Relaxed crystal structures

TiTa3Nb6 (P21/m), relaxed in r2SCAN:
{"group": "P2_1/m", "cell": {"a": 8.109, "b": 4.667, "c": 9.867, "beta": 106.13}, "sites": [["Ti", "2e", 0.0452, 0.25, 0.404], ["Ta", "2e", 0.2544, 0.25, 0.9988], ["Ta", "2e", 0.4434, 0.25, 0.5976], ["Ta", "2e", 0.6548, 0.25, 0.2021], ["Nb", "2e", 0.149, 0.25, 0.7023], ["Nb", "2e", 0.3507, 0.25, 0.3002], ["Nb", "2e", 0.5494, 0.25, 0.8972], ["Nb", "2e", 0.7485, 0.25, 0.5042], ["Nb", "2e", 0.8509, 0.25, 0.7991], ["Nb", "2e", 0.9513, 0.25, 0.0976]]}

TaNb2Au (Ama2), relaxed in r2SCAN:
{"group": "Ama2", "cell": {"a": 5.189, "b": 7.394, "c": 7.395}, "sites": [["Nb", "4a", 0, 0, 0], ["Ta", "4b", 0.25, 0.3756, 0.1243], ["Nb", "4b", 0.25, 0.1244, 0.3756], ["Au", "4b", 0.25, 0.2482, 0.7498]]}

Ta3NbCo2 (Fmm2), relaxed in r2SCAN:
{"group": "Fmm2", "cell": {"a": 4.975, "b": 8.653, "c": 8.54}, "sites": [["Ta", "4a", 0, 0, 0], ["Ta", "8c", 0, 0.161, 0.3394], ["Nb", "4a", 0, 0, 0.6785], ["Co", "8b", 0.25, 0.25, 0.089]]}

Ta3NbCo2 (Imma), relaxed in r2SCAN:
{"group": "Imma", "cell": {"a": 8.193, "b": 8.409, "c": 10.932}, "sites": [["Ta", "4e", 0, 0.25, 0.4566], ["Ta", "4e", 0, 0.25, 0.7951], ["Ta", "16j", 0.194, 0.0554, 0.6247], ["Nb", "4a", 0, 0, 0], ["Nb", "4c", 0.25, 0.25, 0.25], ["Co", "8h", 0, 0.0863, 0.2209], ["Co", "8i", 0.1657, 0.25, 0.0306]]}
